Relaxed structures: Fm-3m KF(100) on I-42d MgSiAs2(001)

5 cells of KF(100) on 2 of MgSiAs2(001), with [031] along [110]; the film is strained by +0.0% and +0.0% in the plane and +0.2% along its normal. The learned potential PET-MAD placed the film on the substrate, for up to three pairs of terminations. DFT then relaxed up to 6 Å on each side of the interface, with the rest of the substrate held and the rest of the film rigid, and the same atoms of each slab alone.

The interface (36 As, 35 F, 35 K, 18 Mg and 18 Si atoms), relaxed in r2SCAN+rVV10:
142
Lattice="5.9008 5.9008 0 -5.9008 5.9008 0 0 0 57.6" pbc="T T F"
As 1.147 3.676 7.253
As 1.147 9.577 7.253
Mg -5.557 5.646 8.672
Mg 0.344 5.646 8.672
Si 2.47 3.303 8.95
Si 2.47 9.204 8.95
As -1.699 4.504 10.015
As 4.202 4.504 10.015
As -4.203 7.345 10.111
As 1.698 7.345 10.111
Mg -0.064 2.935 11.365
Mg -0.064 8.835 11.365
Si -2.931 5.905 11.482
Si 2.97 5.905 11.482
As -4.453 4.613 12.739
As 1.448 4.613 12.739
As -1.476 7.176 12.797
As 4.425 7.176 12.797
Si 0 0 14.098
Mg -2.95 2.95 14.098
Mg 2.95 2.95 14.098
Si 0 5.901 14.098
As 1.262 1.475 15.432
As -1.262 4.426 15.432
As 1.262 7.376 15.432
As -1.262 10.326 15.432
Si 0 2.95 16.766
Mg -2.95 5.901 16.766
Mg 2.95 5.901 16.766
Si 0 8.851 16.766
As -1.475 1.688 18.099
As 1.475 4.213 18.099
As -1.475 7.589 18.099
As 1.475 10.114 18.099
Mg 0 0 19.433
Si -2.95 2.95 19.433
Si 2.95 2.95 19.433
Mg 0 5.901 19.433
As -1.688 4.426 20.767
As 4.213 4.426 20.767
As -4.213 7.376 20.767
As 1.688 7.376 20.767
Mg 0 2.95 22.101
Si -2.95 5.901 22.101
Si 2.95 5.901 22.101
Mg 0 8.851 22.101
As -4.426 4.638 23.434
As 1.475 4.638 23.434
As -1.475 7.163 23.434
As 4.426 7.163 23.434
Si 0 0 24.768
Mg -2.95 2.95 24.768
Mg 2.95 2.95 24.768
Si 0 5.901 24.768
As 1.312 1.425 26.081
As -1.325 4.461 26.112
As 1.241 7.429 26.089
As -1.277 10.354 26.149
Si -0.034 2.883 27.294
Mg 2.94 6.016 27.43
Si -0.01 8.861 27.496
Mg -2.873 6.005 27.651
As 1.429 4.192 28.522
As -1.454 1.761 28.819
As 1.405 10.215 28.887
As -1.245 7.556 29.06
Si 3.21 3.36 29.723
Si -2.523 3.553 29.922
Mg 5.398 5.612 30.207
Mg 0.641 5.109 30.789
As 3.273 4.774 31.462
As -1.832 4.855 31.535
F -0.155 1.046 34.422
F 2.165 5.789 34.43
K 3.386 8.155 34.382
K 1.032 3.403 34.463
F -1.308 4.614 34.545
K 4.577 4.585 34.537
K -3.688 5.781 34.452
K -0.186 6.997 34.484
F 1.026 9.325 34.501
F -2.529 8.142 34.556
K -0.157 1.073 37.084
F 1.024 3.428 37.093
K -1.34 4.605 37.118
F 4.564 4.614 37.124
F -3.705 5.788 37.096
K 2.197 5.791 37.084
F -0.155 6.972 37.103
K -2.521 8.143 37.132
F 3.388 8.138 37.063
K 1.037 9.327 37.107
F -0.157 1.068 39.744
K 1.024 3.428 39.744
F -1.337 4.609 39.744
K 4.564 4.609 39.744
K -3.697 5.789 39.744
F 2.204 5.789 39.744
K -0.157 6.969 39.744
F -2.517 8.149 39.744
K 3.384 8.149 39.744
F 1.023 9.329 39.744
K -0.157 1.068 42.389
F 1.024 3.428 42.389
K -1.337 4.609 42.389
F 4.564 4.609 42.389
F -3.697 5.789 42.389
K 2.204 5.789 42.389
F -0.157 6.969 42.389
K -2.517 8.149 42.389
F 3.384 8.149 42.389
K 1.023 9.329 42.389
F -0.157 1.068 45.033
K 1.024 3.428 45.033
F -1.337 4.609 45.033
K 4.564 4.609 45.033
K -3.697 5.789 45.033
F 2.204 5.789 45.033
K -0.157 6.969 45.033
F -2.517 8.149 45.033
K 3.384 8.149 45.033
F 1.023 9.329 45.033
K -0.149 1.077 47.679
F 1.028 3.43 47.691
K -1.329 4.618 47.679
F 4.569 4.611 47.691
F -3.692 5.791 47.691
K 2.211 5.798 47.679
F -0.152 6.971 47.691
K -2.51 8.158 47.679
F 3.388 8.151 47.691
K 1.031 9.338 47.679
F -0.159 1.067 50.304
K 1.023 3.428 50.327
F -1.339 4.607 50.304
K 4.563 4.608 50.327
K -3.698 5.788 50.327
F 2.202 5.787 50.304
K -0.157 6.968 50.327
F -2.519 8.148 50.304
K 3.383 8.149 50.327
F 1.022 9.328 50.304

The strained slab of Fm-3m KF(100) alone (35 F and 35 K atoms), relaxed in r2SCAN+rVV10:
70
Lattice="5.9008 5.9008 0 -5.9008 5.9008 0 0 0 30.24" pbc="T T F"
F -0.155 1.076 7.199
K 1.025 3.436 7.182
F -1.336 4.616 7.199
K 4.566 4.616 7.182
K -3.695 5.796 7.182
F 2.205 5.796 7.199
K -0.155 6.976 7.182
F -2.516 8.157 7.199
K 3.386 8.157 7.182
F 1.025 9.337 7.199
K -0.155 1.076 9.832
F 1.024 3.436 9.823
K -1.335 4.616 9.832
F 4.565 4.617 9.823
F -3.696 5.797 9.823
K 2.206 5.796 9.832
F -0.156 6.977 9.823
K -2.515 8.156 9.832
F 3.385 8.157 9.823
K 1.025 9.337 9.832
F -0.154 1.075 12.475
K 1.026 3.436 12.475
F -1.335 4.616 12.475
K 4.566 4.616 12.475
K -3.695 5.796 12.475
F 2.206 5.796 12.475
K -0.154 6.976 12.475
F -2.515 8.156 12.475
K 3.386 8.156 12.475
F 1.026 9.336 12.475
K -0.154 1.075 15.12
F 1.026 3.436 15.12
K -1.335 4.616 15.12
F 4.566 4.616 15.12
F -3.695 5.796 15.12
K 2.206 5.796 15.12
F -0.154 6.976 15.12
K -2.515 8.156 15.12
F 3.386 8.156 15.12
K 1.026 9.336 15.12
F -0.154 1.075 17.765
K 1.026 3.436 17.765
F -1.335 4.616 17.765
K 4.566 4.616 17.765
K -3.695 5.796 17.765
F 2.206 5.796 17.765
K -0.154 6.976 17.765
F -2.515 8.156 17.765
K 3.386 8.156 17.765
F 1.026 9.336 17.765
K -0.147 1.084 20.411
F 1.03 3.438 20.422
K -1.327 4.625 20.411
F 4.571 4.618 20.422
F -3.69 5.798 20.422
K 2.213 5.805 20.411
F -0.15 6.978 20.422
K -2.507 8.165 20.411
F 3.39 8.158 20.422
K 1.033 9.345 20.411
F -0.157 1.074 23.035
F -1.337 4.614 23.035
F 2.204 5.795 23.035
F -2.517 8.155 23.035
F 1.024 9.335 23.035
K 1.025 3.435 23.058
K 4.565 4.615 23.058
K -3.696 5.795 23.058
K -0.155 6.976 23.058
K 3.385 8.156 23.058
